Relaxed structures from a DFT study of these cases:
- tetrakis(ethylmethylamido)hafnium adsorbed on a full inhibitor layer of butanethiol (bound by BuSH → C4H9* + S* + ½ H2; 2.7 per nm²), less one molecule per cell, on bare W(110)
- the reaction Hf(NEtMe)4 → Hf(NEtMe)3* + NEtMe* (Hf(NEtMe)4 = tetrakis(ethylmethylamido)hafnium) at a full inhibitor layer of butanethiol (bound by BuSH → C4H9* + S* + ½ H2; 2.7 per nm²) on bare W(110)
- the reaction [S]* + Hf(NEtMe)4 → NEtMe* + [S]Hf(NEtMe)3* (Hf(NEtMe)4 = tetrakis(ethylmethylamido)hafnium) at a full inhibitor layer of butanethiol (bound by BuSH → C4H9* + S* + ½ H2; 2.7 per nm²) on bare W(110)
- the reaction Hf(NEtMe)4 → C12H31HfN4* + H* (by C-H scission; Hf(NEtMe)4 = tetrakis(ethylmethylamido)hafnium) at a full inhibitor layer of butanethiol (bound by BuSH → C4H9* + S* + ½ H2; 2.7 per nm²), less one molecule per cell, on bare W(110)
- the reaction Hf(NEtMe)4 → C12H31HfN4* + H* (by C-H scission; Hf(NEtMe)4 = tetrakis(ethylmethylamido)hafnium) at a full inhibitor layer of butanethiol (bound by BuSH → C4H9* + S* + ½ H2; 2.7 per nm²) on bare W(110)
- tetrakis(ethylmethylamido)hafnium adsorbed on a full inhibitor layer of butanethiol (bound by BuSH → C4H9* + S* + ½ H2; 2.7 per nm²) on bare W(110)

They can include metastable forms and reference structures, such as a clean host or a free molecule. Learned potentials proposed many of the starting structures, and made any amorphous part.

A slab (C28H68HfN4S4W84), relaxed in r2SCAN+rVV10 with the first 42 atoms held:
189
Lattice="12.9382 0 0 -5.9863 11.47 0 0 0 30" pbc="T T F"
W 3.862 0.273 6
W 11.586 0.819 6
W 6.373 1.365 6
W 1.159 1.912 6
W 8.883 2.458 6
W 3.669 3.004 6
W -1.545 3.55 6
W 6.179 4.096 6
W 0.965 4.643 6
W 8.69 5.189 6
W 3.476 5.735 6
W -1.738 6.281 6
W 5.986 6.827 6
W 0.772 7.374 6
W 8.497 7.92 6
W 3.283 8.466 6
W -1.931 9.012 6
W 5.793 9.558 6
W 0.579 10.104 6
W -4.635 10.651 6
W 3.09 11.197 6
W 0 0 8.235
W 7.724 0.546 8.235
W 2.51 1.092 8.235
W 10.235 1.639 8.235
W 5.021 2.185 8.235
W -0.193 2.731 8.235
W 7.531 3.277 8.235
W 2.317 3.823 8.235
W 10.042 4.37 8.235
W 4.828 4.916 8.235
W -0.386 5.462 8.235
W 7.338 6.008 8.235
W 2.124 6.554 8.235
W -3.09 7.101 8.235
W 4.635 7.647 8.235
W -0.579 8.193 8.235
W 7.145 8.739 8.235
W 1.931 9.285 8.235
W -3.283 9.832 8.235
W 4.441 10.378 8.235
W -0.772 10.924 8.235
W -1.537 3.538 10.411
W 0.576 10.114 10.447
W 3.872 0.266 10.47
W 11.587 0.82 10.472
W 6.369 1.363 10.468
W 1.162 1.906 10.476
W 8.883 2.451 10.478
W 3.669 2.984 10.492
W 6.186 4.108 10.491
W 0.977 4.637 10.462
W 8.703 5.196 10.464
W 3.471 5.752 10.496
W -1.742 6.285 10.493
W 5.968 6.834 10.463
W 0.77 7.369 10.482
W 8.485 7.917 10.482
W 3.268 8.472 10.462
W -1.944 9.004 10.492
W 5.784 9.557 10.475
W -4.628 10.659 10.495
W 3.09 11.203 10.474
W 7.789 0.516 12.65
W -0.202 2.742 12.617
W 7.55 3.24 12.633
W 10.056 4.316 12.593
W 4.776 4.874 12.642
W -0.429 5.451 12.639
W 7.136 8.75 12.633
W 1.916 9.244 12.607
W 4.459 10.408 12.639
W -0.776 10.926 12.623
W 2.582 1.083 12.69
W 10.273 1.627 12.701
W 5.081 2.203 12.72
W 2.34 3.867 12.651
W 7.329 6.061 12.689
W 2.097 6.556 12.711
W -3.117 7.098 12.719
W 4.626 7.702 12.73
W -0.589 8.265 12.655
W -3.338 9.793 12.735
W -5.949 11.449 12.673
C 9.477 0.371 14.409
C 4.377 0.904 14.403
S 1.381 2.433 14.398
S 8.527 4.702 14.382
S 5.639 6.232 14.426
S -1.381 6.828 14.419
C 2.723 7.924 14.427
C -5.076 9.957 14.418
H 10.549 2.343 14.564
H 5.51 2.843 14.596
H 1.718 5.91 14.583
H 2.244 8.933 14.644
H 8.38 0.225 14.666
H 3.311 0.743 14.694
H -2.812 9.864 14.7
H -5.666 10.883 14.702
H 3.968 10.871 14.735
H -1.112 11.402 14.704
H 3.757 8.061 14.81
H 7.199 9.133 14.793
C 10.025 1.537 15.217
C 4.925 2.056 15.226
C 1.999 6.851 15.218
C -3.808 9.942 15.271
H 1.012 7.221 15.509
H 9.19 2.122 15.619
H 4.096 2.646 15.627
H 11.881 0.671 15.844
H 6.727 1.095 15.849
H -3.825 7.851 15.757
H -3.708 10.905 15.781
H 3.712 5.893 16.105
H -0.913 3.173 16.152
C 11.058 1.24 16.292
C 5.906 1.652 16.316
C -3.762 8.807 16.286
H 6.956 3.545 16.442
H 1.802 4.307 16.372
C 2.732 6.262 16.418
H 5.399 8.178 16.375
H -1.61 8.842 16.526
H 1.462 9.819 16.573
H 4.31 9.528 16.682
H 6.057 9.768 16.804
C 11.585 2.526 16.916
H 8.283 8.884 16.913
H 5.39 0.952 16.983
C 5.241 9.056 17.015
H 10.604 0.598 17.057
C 6.437 2.842 17.099
C 1.932 5.141 17.066
H 2.908 7.078 17.131
C -2.51 8.869 17.145
H 6.874 6.79 17.239
H 10.778 3.083 17.399
H 0.937 5.482 17.363
H 2.525 10.885 17.514
H 5.621 3.385 17.584
C 1.648 10.227 17.582
H -0.585 2.321 17.664
H 0.427 7.905 17.701
H -2.486 9.789 17.738
H -2.46 8.024 17.834
H 0.789 10.868 17.83
H 7.136 2.524 17.875
H 2.436 4.759 17.958
C 6.666 6.722 18.308
H 5.814 6.049 18.436
N 5.168 8.729 18.421
N 1.837 9.186 18.574
C 0.648 8.369 18.678
H 7.538 6.268 18.785
H 7.239 8.748 18.784
H 6.261 11.234 18.755
C 6.368 8.085 18.93
H -0.224 9.008 18.898
H 10.74 1.611 19.537
H 1.586 6.611 19.516
Hf 3.615 9.325 19.592
C 0.756 7.286 19.733
C 12.263 0.113 19.79
H -0.158 6.689 19.76
H 0.132 0.839 19.897
H 8.353 1.332 19.885
H 6.26 7.968 20.015
H 3.943 6.52 20.128
N 3.838 11.286 20.119
C 10.938 0.739 20.182
H 6.506 10.724 20.426
C 8.59 0.469 20.526
H 1.755 11.248 20.469
H 0.921 7.715 20.724
H 11.019 1.142 21.206
C 3.89 6.812 21.184
N 3.667 8.24 21.303
H 8.649 0.837 21.561
H 3.073 6.233 21.64
H 4.832 6.486 21.646
C 3.578 8.707 22.675
H 3.141 9.71 22.671
H 5.599 9.44 22.875
H 2.883 8.065 23.239
H 5.393 7.779 23.447
C 4.921 8.761 23.398
H 4.797 9.121 24.422

A slab (C28H68HfN4S4W84), relaxed in r2SCAN+rVV10 with the first 42 atoms held:
189
Lattice="12.9382 0 0 -5.9863 11.47 0 0 0 30" pbc="T T F"
W 3.862 0.273 6
W 11.586 0.819 6
W 6.373 1.365 6
W 1.159 1.912 6
W 8.883 2.458 6
W 3.669 3.004 6
W -1.545 3.55 6
W 6.179 4.096 6
W 0.965 4.643 6
W 8.69 5.189 6
W 3.476 5.735 6
W -1.738 6.281 6
W 5.986 6.827 6
W 0.772 7.374 6
W 8.497 7.92 6
W 3.283 8.466 6
W -1.931 9.012 6
W 5.793 9.558 6
W 0.579 10.104 6
W -4.635 10.651 6
W 3.09 11.197 6
W 0 0 8.235
W 7.724 0.546 8.235
W 2.51 1.092 8.235
W 10.235 1.639 8.235
W 5.021 2.185 8.235
W -0.193 2.731 8.235
W 7.531 3.277 8.235
W 2.317 3.823 8.235
W 10.042 4.37 8.235
W 4.828 4.916 8.235
W -0.386 5.462 8.235
W 7.338 6.008 8.235
W 2.124 6.554 8.235
W -3.09 7.101 8.235
W 4.635 7.647 8.235
W -0.579 8.193 8.235
W 7.145 8.739 8.235
W 1.931 9.285 8.235
W -3.283 9.832 8.235
W 4.441 10.378 8.235
W -0.772 10.924 8.235
W -1.537 3.538 10.412
W 0.576 10.114 10.447
W 3.872 0.266 10.47
W 11.587 0.821 10.472
W 6.369 1.362 10.468
W 1.163 1.905 10.476
W 8.882 2.451 10.478
W 3.67 2.984 10.492
W 6.186 4.108 10.491
W 0.977 4.636 10.462
W 8.704 5.196 10.464
W 3.472 5.752 10.496
W -1.741 6.285 10.493
W 5.969 6.834 10.464
W 0.77 7.369 10.482
W 8.484 7.917 10.482
W 3.268 8.472 10.462
W -1.943 9.004 10.493
W 5.783 9.558 10.475
W -4.628 10.659 10.494
W 3.09 11.202 10.474
W -0.2 2.74 12.618
W 7.548 3.237 12.632
W 2.341 3.868 12.649
W 10.054 4.318 12.594
W 4.778 4.873 12.642
W -0.429 5.45 12.638
W 7.136 8.749 12.633
W 1.917 9.244 12.608
W 4.458 10.407 12.639
W -0.776 10.927 12.623
W 7.788 0.515 12.651
W 2.579 1.084 12.69
W 10.274 1.628 12.699
W 5.081 2.202 12.721
W 7.331 6.059 12.69
W 2.097 6.556 12.71
W -3.116 7.101 12.718
W 4.627 7.701 12.728
W -0.589 8.263 12.656
W -3.336 9.793 12.733
W -5.949 11.448 12.672
C 9.479 0.37 14.406
C 4.377 0.902 14.403
S 1.387 2.442 14.399
S 8.517 4.691 14.383
S 5.641 6.233 14.425
S -1.387 6.82 14.419
C 2.721 7.922 14.428
C -5.077 9.957 14.415
H 10.553 2.34 14.564
H 5.511 2.84 14.599
H 1.718 5.907 14.584
H 2.244 8.932 14.646
H 8.381 0.224 14.662
H 3.311 0.739 14.693
H -2.813 9.856 14.698
H -5.664 10.885 14.7
H 3.969 10.87 14.733
H -1.112 11.4 14.705
H 3.755 8.057 14.81
H 7.196 9.134 14.787
C 10.025 1.536 15.216
C 4.923 2.054 15.228
C 1.996 6.849 15.219
C -3.809 9.937 15.269
H 1.009 7.218 15.508
H 9.19 2.121 15.614
H 4.093 2.644 15.627
H -3.834 7.845 15.754
H -3.707 10.899 15.781
H 11.878 0.668 15.852
H 6.725 1.095 15.857
H 3.71 5.892 16.108
H -0.91 3.166 16.163
C 11.053 1.237 16.296
C 5.9 1.649 16.321
C -3.768 8.801 16.283
H 1.801 4.306 16.38
C 2.73 6.262 16.42
H 5.39 8.171 16.37
H 6.945 3.545 16.458
H -1.616 8.824 16.527
H 1.452 9.786 16.574
H 4.296 9.518 16.675
H 6.042 9.764 16.795
C 11.577 2.523 16.923
H 8.276 8.881 16.91
H 5.384 0.946 16.984
C 5.229 9.05 17.008
H 10.593 0.595 17.058
C 6.424 2.839 17.11
C 1.931 5.143 17.071
H 2.906 7.08 17.131
C -2.518 8.859 17.144
H 6.854 6.782 17.239
H 10.765 3.084 17.395
H 0.935 5.485 17.366
H 2.508 10.861 17.513
H 5.604 3.377 17.593
C 1.634 10.2 17.582
H -0.604 2.317 17.681
H 0.412 7.879 17.717
H -2.49 9.78 17.734
H -2.474 8.015 17.836
H 0.771 10.838 17.824
H 7.121 2.519 17.888
H 2.434 4.765 17.964
C 6.663 6.723 18.312
N 5.158 8.726 18.415
H 5.819 6.045 18.46
N 1.824 9.165 18.58
C 0.637 8.347 18.693
H 7.546 6.282 18.78
H 7.23 8.755 18.769
H 6.244 11.217 18.769
C 6.363 8.09 18.924
H -0.235 8.986 18.914
H 10.712 1.599 19.521
H 1.58 6.593 19.531
Hf 3.606 9.314 19.591
C 12.241 0.11 19.799
H -0.163 6.671 19.785
C 0.751 7.268 19.751
H 0.107 0.841 19.9
H 8.325 1.312 19.867
H 6.26 7.982 20.01
H 3.954 6.508 20.123
N 3.816 11.276 20.118
C 10.912 0.735 20.177
H 6.485 10.731 20.449
C 8.564 0.456 20.517
H 1.733 11.23 20.464
H 0.921 7.701 20.739
H 10.985 1.149 21.197
C 3.9 6.799 21.179
N 3.667 8.226 21.3
H 8.619 0.835 21.548
H 3.089 6.214 21.637
H 4.845 6.48 21.64
C 3.571 8.69 22.673
H 3.132 9.693 22.668
H 5.591 9.425 22.882
H 2.875 8.045 23.233
C 4.911 8.746 23.401
H 5.384 7.764 23.451
H 4.782 9.104 24.424

A slab (C28H68HfN4S4W84), relaxed in r2SCAN+rVV10 with the first 42 atoms held:
189
Lattice="12.9382 0 0 -5.9863 11.47 0 0 0 30" pbc="T T F"
W 3.862 0.273 6
W 11.586 0.819 6
W 6.373 1.365 6
W 1.159 1.912 6
W 8.883 2.458 6
W 3.669 3.004 6
W -1.545 3.55 6
W 6.179 4.096 6
W 0.965 4.643 6
W 8.69 5.189 6
W 3.476 5.735 6
W -1.738 6.281 6
W 5.986 6.827 6
W 0.772 7.374 6
W 8.497 7.92 6
W 3.283 8.466 6
W -1.931 9.012 6
W 5.793 9.558 6
W 0.579 10.104 6
W -4.635 10.651 6
W 3.09 11.197 6
W 0 0 8.235
W 7.724 0.546 8.235
W 2.51 1.092 8.235
W 10.235 1.639 8.235
W 5.021 2.185 8.235
W -0.193 2.731 8.235
W 7.531 3.277 8.235
W 2.317 3.823 8.235
W 10.042 4.37 8.235
W 4.828 4.916 8.235
W -0.386 5.462 8.235
W 7.338 6.008 8.235
W 2.124 6.554 8.235
W -3.09 7.101 8.235
W 4.635 7.647 8.235
W -0.579 8.193 8.235
W 7.145 8.739 8.235
W 1.931 9.285 8.235
W -3.283 9.832 8.235
W 4.441 10.378 8.235
W -0.772 10.924 8.235
W -1.546 3.555 10.4
W 3.88 0.261 10.466
W 11.592 0.825 10.485
W 6.373 1.354 10.468
W 1.168 1.911 10.475
W 8.881 2.453 10.476
W 3.666 2.973 10.481
W 6.185 4.104 10.488
W 0.978 4.63 10.475
W 8.696 5.198 10.467
W 3.461 5.723 10.494
W -1.745 6.288 10.489
W 5.969 6.834 10.451
W 0.762 7.364 10.47
W 8.485 7.921 10.476
W 3.268 8.469 10.457
W -1.941 9.01 10.492
W 5.792 9.578 10.483
W 0.586 10.097 10.458
W -4.629 10.674 10.509
W 3.105 11.206 10.477
W 7.776 0.514 12.649
W -0.237 2.793 12.586
W 7.539 3.238 12.632
W 10.034 4.326 12.6
W 4.787 4.86 12.598
W -0.456 5.449 12.648
W 7.164 8.751 12.606
W 1.901 9.202 12.598
W -0.767 10.925 12.638
W 0.064 0.027 12.743
W 2.628 1.103 12.671
W 10.252 1.628 12.68
W 5.066 2.202 12.717
W 7.334 6.064 12.706
W 2.113 6.507 12.669
W -3.111 7.121 12.71
W 4.653 7.675 12.674
W -0.557 8.247 12.683
W -3.321 9.797 12.724
W 4.451 10.382 12.677
W 2.281 3.868 12.789
H 3.62 9.026 13.703
C 9.445 0.413 14.402
C 4.379 0.911 14.43
S 1.044 1.877 14.377
S 8.486 4.672 14.404
S 5.562 6.245 14.416
S -1.397 6.834 14.436
C -5.088 9.889 14.444
H 8.337 0.264 14.635
H 10.523 2.363 14.598
H 3.325 0.74 14.731
H 5.512 2.839 14.653
C 2.319 5.146 14.716
H 2.324 6.298 14.652
H -2.823 9.843 14.723
H 7.223 10.775 14.749
H -1.107 11.401 14.707
H 7.213 9.035 14.79
H 3.919 10.926 14.762
C 9.981 1.569 15.228
H 3.317 5.015 15.155
C 4.948 2.047 15.272
H 0.286 4.686 15.34
C -3.814 9.911 15.29
H 2.536 8.606 15.435
H 9.145 2.157 15.623
H 4.124 2.622 15.706
H 6.752 1.062 15.823
C 1.27 4.848 15.795
H -3.835 7.828 15.787
H -3.737 10.882 15.794
H 11.821 0.686 15.855
H 3.989 7.748 16.216
C 10.977 1.208 16.316
C 5.944 1.601 16.331
H -1.066 3.168 16.323
H 1.532 3.907 16.293
H 0.892 6.888 16.322
C 3.208 8.501 16.286
C -3.754 8.784 16.314
H 1.601 10.291 16.303
H 7.007 3.481 16.49
H -1.604 8.749 16.501
C 1.135 5.952 16.841
H 10.509 0.496 17.009
H 5.44 0.879 16.985
C 11.458 2.456 17.04
H 5.635 6.176 17.029
H 8.302 8.868 16.96
C 6.504 2.76 17.141
C -2.483 8.828 17.146
H 2.105 6.106 17.337
C 1.96 10.204 17.334
H -0.914 5.524 17.372
H 8.057 6.28 17.376
H 6.137 7.812 17.393
N 3.052 9.214 17.365
H -5.671 11.051 17.513
H 10.635 2.955 17.561
H 2.372 11.178 17.622
H 5.705 3.287 17.669
H -2.409 9.766 17.705
H -0.695 2.236 17.766
C 6.024 6.805 17.84
H 7.228 2.416 17.886
C 0.051 5.653 17.869
H -2.444 8.002 17.86
H 0.425 8.835 17.989
C 7.4 6.296 18.248
H 0.008 10.542 18.158
C 0.817 9.818 18.257
H 0.269 4.731 18.418
H -4.182 11.044 18.469
C -5.265 11.169 18.52
H 7.341 5.274 18.626
H -0.06 6.461 18.599
H 4.29 4.922 18.698
H 0.525 0.721 18.847
N 5.039 6.881 18.92
H 7.85 6.923 19.021
H 11.203 0.72 19.192
Hf 4.237 8.697 19.151
H 7.424 9.144 19.205
H 1.138 9.8 19.299
C 4.689 5.589 19.475
N 5.618 10.114 19.48
C 7.071 10.143 19.474
H 2.057 7.086 19.663
H 5.551 5.09 19.93
H 3.903 11.264 19.908
C 4.999 11.369 19.881
H 3.93 5.702 20.25
H 7.438 10.34 20.494
C 1.986 7.601 20.631
H 0.967 8.002 20.684
N 3.007 8.631 20.741
H 11.299 0.202 20.891
H 2.093 6.839 21.416
H 1.836 11.071 21.408
C 2.997 9.34 22.009
H 0.864 9.779 22.119
H 3.933 9.899 22.096
C 1.822 10.299 22.18
H 2.993 8.61 22.832
H 1.87 10.79 23.153

A slab (C28H68HfN4S4W84), relaxed in r2SCAN+rVV10 with the first 42 atoms held:
189
Lattice="12.9382 0 0 -5.9863 11.47 0 0 0 30" pbc="T T F"
W 3.862 0.273 6
W 11.586 0.819 6
W 6.373 1.365 6
W 1.159 1.912 6
W 8.883 2.458 6
W 3.669 3.004 6
W -1.545 3.55 6
W 6.179 4.096 6
W 0.965 4.643 6
W 8.69 5.189 6
W 3.476 5.735 6
W -1.738 6.281 6
W 5.986 6.827 6
W 0.772 7.374 6
W 8.497 7.92 6
W 3.283 8.466 6
W -1.931 9.012 6
W 5.793 9.558 6
W 0.579 10.104 6
W -4.635 10.651 6
W 3.09 11.197 6
W 0 0 8.235
W 7.724 0.546 8.235
W 2.51 1.092 8.235
W 10.235 1.639 8.235
W 5.021 2.185 8.235
W -0.193 2.731 8.235
W 7.531 3.277 8.235
W 2.317 3.823 8.235
W 10.042 4.37 8.235
W 4.828 4.916 8.235
W -0.386 5.462 8.235
W 7.338 6.008 8.235
W 2.124 6.554 8.235
W -3.09 7.101 8.235
W 4.635 7.647 8.235
W -0.579 8.193 8.235
W 7.145 8.739 8.235
W 1.931 9.285 8.235
W -3.283 9.832 8.235
W 4.441 10.378 8.235
W -0.772 10.924 8.235
W -1.547 3.555 10.401
W 3.88 0.261 10.465
W 11.592 0.824 10.485
W 6.374 1.354 10.468
W 1.167 1.911 10.474
W 8.882 2.453 10.476
W 3.666 2.974 10.48
W 6.186 4.104 10.487
W 0.977 4.63 10.474
W 8.695 5.199 10.469
W 3.461 5.724 10.494
W -1.746 6.288 10.489
W 5.97 6.833 10.452
W 0.762 7.364 10.471
W 8.485 7.922 10.477
W 3.269 8.469 10.458
W -1.94 9.01 10.491
W 5.793 9.578 10.482
W 0.587 10.096 10.457
W -4.629 10.674 10.509
W 3.106 11.205 10.477
W 7.779 0.511 12.649
W -0.239 2.794 12.585
W 7.54 3.239 12.633
W 10.031 4.329 12.604
W 4.785 4.856 12.598
W -0.458 5.449 12.648
W 7.164 8.748 12.607
W 1.903 9.202 12.597
W -0.764 10.925 12.637
W 0.065 0.029 12.744
W 2.63 1.107 12.669
W 10.252 1.626 12.68
W 5.069 2.201 12.718
W 7.327 6.064 12.716
W 2.11 6.506 12.667
W -3.116 7.123 12.71
W 4.659 7.674 12.678
W -0.559 8.246 12.682
W -3.324 9.799 12.726
W 4.455 10.38 12.679
W 2.28 3.866 12.789
H 3.623 9.02 13.704
C 9.454 0.409 14.403
C 4.385 0.91 14.424
S 1.044 1.878 14.375
S 8.483 4.668 14.409
S 5.543 6.227 14.425
S -1.407 6.829 14.435
C -5.072 9.892 14.441
H 8.349 0.251 14.635
H 10.526 2.362 14.599
H 2.326 6.302 14.65
H 3.33 0.753 14.725
H 5.533 2.824 14.668
C 2.311 5.15 14.714
H -2.799 9.89 14.688
H 7.229 10.774 14.742
H -1.116 11.389 14.696
H 7.248 9.03 14.799
H 3.935 10.925 14.762
C 9.983 1.569 15.229
H 3.305 5.011 15.155
C 4.978 2.024 15.28
H 0.276 4.684 15.333
C -3.788 9.948 15.267
H 2.448 8.686 15.447
H 9.144 2.155 15.618
H 6.778 1.001 15.741
H 4.169 2.593 15.748
C 1.257 4.859 15.789
H -3.764 7.876 15.826
H -3.722 10.929 15.751
H 11.825 0.697 15.873
H 3.951 7.807 16.113
C 3.18 8.562 16.246
C 10.975 1.218 16.324
C 5.995 1.527 16.297
H -1.067 3.177 16.323
H 1.523 3.926 16.302
H 0.852 6.902 16.285
C -3.674 8.85 16.317
H -1.516 8.857 16.415
H 1.646 10.414 16.383
H 7.052 3.404 16.512
C 1.112 5.978 16.818
H 6.243 6.577 16.83
H 5.501 0.781 16.932
H 10.507 0.51 17.021
C 11.444 2.474 17.041
H -4.526 8.951 16.997
C 6.596 2.636 17.144
C -2.369 8.944 17.092
H 2.085 6.155 17.299
N 3.108 9.262 17.342
H -0.925 5.535 17.377
C 2.02 10.256 17.4
H 10.612 2.98 17.54
H -5.587 11.1 17.521
H 6.529 8.113 17.615
H -2.292 9.904 17.612
H 2.442 11.207 17.746
H -0.723 2.264 17.785
H 7.37 2.252 17.816
H 5.832 3.116 17.758
H 4.546 5.064 17.752
C 6.367 7.037 17.818
H -2.283 8.148 17.836
C 0.043 5.681 17.862
H 8.486 6.632 17.881
H 0.482 8.857 17.975
C 0.889 9.813 18.311
H 0.086 10.55 18.285
H 0.277 4.768 18.419
C 7.603 6.463 18.499
H -4.109 11.18 18.493
C -5.198 11.254 18.53
H 7.504 5.383 18.626
H -0.067 6.496 18.583
N 5.13 6.9 18.591
C 4.687 5.53 18.737
H 0.539 0.8 18.837
Hf 4.373 8.686 19.051
H 11.222 0.708 19.243
H 5.405 4.922 19.298
H 3.736 5.49 19.271
H 7.587 9.232 19.25
H 1.23 9.71 19.341
H 7.763 6.91 19.484
H 2.154 7.032 19.495
N 5.725 10.113 19.479
C 7.175 10.215 19.494
H 3.957 11.177 19.92
C 5.048 11.329 19.908
C 2.143 7.457 20.506
H -5.425 10.448 20.516
N 3.145 8.502 20.635
H 1.122 7.828 20.661
H 11.322 0.148 20.929
H 2.318 6.636 21.215
H 1.984 10.901 21.464
C 3.16 9.142 21.94
H 4.095 9.701 22.039
H 1.028 9.564 22.111
C 1.985 10.083 22.188
H 3.178 8.368 22.722
H 2.046 10.516 23.188

A slab (C28H68HfN4S4W84), relaxed in r2SCAN+rVV10 with the first 42 atoms held:
189
Lattice="12.9382 0 0 -5.9863 11.47 0 0 0 30" pbc="T T F"
W 3.862 0.273 6
W 11.586 0.819 6
W 6.373 1.365 6
W 1.159 1.912 6
W 8.883 2.458 6
W 3.669 3.004 6
W -1.545 3.55 6
W 6.179 4.096 6
W 0.965 4.643 6
W 8.69 5.189 6
W 3.476 5.735 6
W -1.738 6.281 6
W 5.986 6.827 6
W 0.772 7.374 6
W 8.497 7.92 6
W 3.283 8.466 6
W -1.931 9.012 6
W 5.793 9.558 6
W 0.579 10.104 6
W -4.635 10.651 6
W 3.09 11.197 6
W 0 0 8.235
W 7.724 0.546 8.235
W 2.51 1.092 8.235
W 10.235 1.639 8.235
W 5.021 2.185 8.235
W -0.193 2.731 8.235
W 7.531 3.277 8.235
W 2.317 3.823 8.235
W 10.042 4.37 8.235
W 4.828 4.916 8.235
W -0.386 5.462 8.235
W 7.338 6.008 8.235
W 2.124 6.554 8.235
W -3.09 7.101 8.235
W 4.635 7.647 8.235
W -0.579 8.193 8.235
W 7.145 8.739 8.235
W 1.931 9.285 8.235
W -3.283 9.832 8.235
W 4.441 10.378 8.235
W -0.772 10.924 8.235
W -1.543 3.551 10.399
W 5.974 6.836 10.437
W 3.255 8.473 10.438
W 3.875 0.266 10.461
W 11.59 0.818 10.482
W 6.369 1.355 10.467
W 1.17 1.915 10.474
W 8.884 2.447 10.473
W 3.673 2.994 10.499
W 6.18 4.103 10.486
W 0.986 4.641 10.482
W 8.699 5.184 10.452
W 3.463 5.729 10.5
W -1.742 6.284 10.469
W 0.777 7.39 10.494
W 8.472 7.924 10.478
W -1.946 9.012 10.479
W 5.799 9.566 10.484
W 0.58 10.1 10.459
W -4.637 10.664 10.515
W 3.084 11.179 10.486
W 7.772 0.496 12.638
W -0.228 2.784 12.584
W 7.54 3.227 12.64
W 10.038 4.32 12.615
W 4.834 4.894 12.583
W -0.467 5.451 12.609
W 4.61 7.682 12.61
W 4.434 10.376 12.631
W -0.789 10.917 12.602
W 0.064 0.018 12.743
W 2.618 1.126 12.659
W 10.26 1.628 12.672
W 5.062 2.202 12.723
W 7.39 5.984 12.685
W 2.197 6.516 12.721
W -3.109 7.109 12.654
W -0.586 8.259 12.658
W 7.124 8.687 12.66
W -3.356 9.787 12.742
W 2.261 3.869 12.79
W 1.893 9.19 12.82
C 9.472 0.356 14.355
C 4.419 0.876 14.433
S 1.019 1.783 14.374
S 8.465 4.602 14.433
S -1.49 6.841 14.411
S 6.047 7.051 14.408
C -5 9.939 14.435
H 8.379 0.178 14.623
N 2.335 5.282 14.606
H 3.366 0.71 14.729
H 10.597 2.259 14.657
H 5.514 2.813 14.666
H -2.743 9.778 14.696
H -5.585 10.852 14.735
H 3.977 10.85 14.655
H -1.073 11.362 14.686
H 4.4 4.738 14.847
H 7.278 9.127 14.805
C 1.943 8.929 15.048
H -0.164 4.111 15.131
C 10.026 1.467 15.248
H 0.601 6.36 15.196
C 4.987 2.001 15.286
H 2.227 7.893 15.273
H 2.847 9.481 15.347
C -3.724 9.894 15.276
C 3.549 5.157 15.403
C 1.281 5.598 15.579
H 9.191 2.044 15.657
H -0.114 8.782 15.701
H 6.858 1.118 15.827
H 4.154 2.534 15.752
H 3.868 6.111 15.835
H -4.03 7.832 15.794
H 0.546 10.39 15.802
H -3.591 10.855 15.786
H 11.811 0.467 15.892
C 0.421 4.422 16.014
C 0.793 9.336 15.969
H 3.387 4.422 16.225
C 10.977 1.011 16.348
C 6.019 1.609 16.332
H 0.983 3.503 16.267
C -3.744 8.76 16.3
H 1.771 6.145 16.433
H 7.019 3.525 16.463
H -2.73 8.605 16.679
H 11.41 1.902 16.82
H -0.345 4.675 16.762
H 5.571 0.863 16.999
H 3.935 10.686 16.957
C 6.511 2.814 17.12
H 7.227 9.256 17.08
H 3.811 7.826 17.26
C 10.294 0.144 17.397
C -4.699 9.066 17.448
H -2.264 5.103 17.486
C 1.075 9.127 17.457
H 2.274 1.129 17.586
H 5.677 3.337 17.597
H 1.371 8.081 17.623
H 5.492 7.551 17.717
H 9.441 0.663 17.845
H 0.725 1.953 17.769
H 1.945 9.723 17.756
H 7.213 2.522 17.906
H 4.349 5.434 17.971
H -4.374 9.951 18.005
H -2.744 6.673 18.114
C 4.469 7.574 18.096
H 8.18 8.23 18.149
H -0.992 8.874 18.072
Hf 1.532 4.705 18.218
H -0.394 10.519 18.241
H 5 11.343 18.198
C 1.667 1.729 18.28
H -0.316 6.56 18.266
C -0.115 9.467 18.348
C -2.293 5.718 18.389
N 2.368 2.947 18.672
C 4.11 6.22 18.698
H 4.398 8.376 18.833
H 4.16 1.89 18.921
C -0.906 5.95 18.979
H 1.416 1.104 19.145
H 9.989 5.231 19.111
N 2.712 6.069 19.108
N -0.148 4.737 19.285
C 3.585 2.678 19.43
H 4.207 3.575 19.424
H 0.094 9.285 19.406
H 4.755 6.025 19.57
H -1.704 3.417 19.861
H -0.987 6.58 19.878
H 2.358 8.027 19.854
C -0.77 3.848 20.24
C 2.347 6.98 20.179
H -0.089 3.03 20.474
H 1.344 6.752 20.543
H 2.715 1.367 20.941
C 3.316 2.275 20.875
H 3.044 6.883 21.022
H -1.003 4.376 21.176
H 4.256 2.088 21.398
H 2.787 3.076 21.395
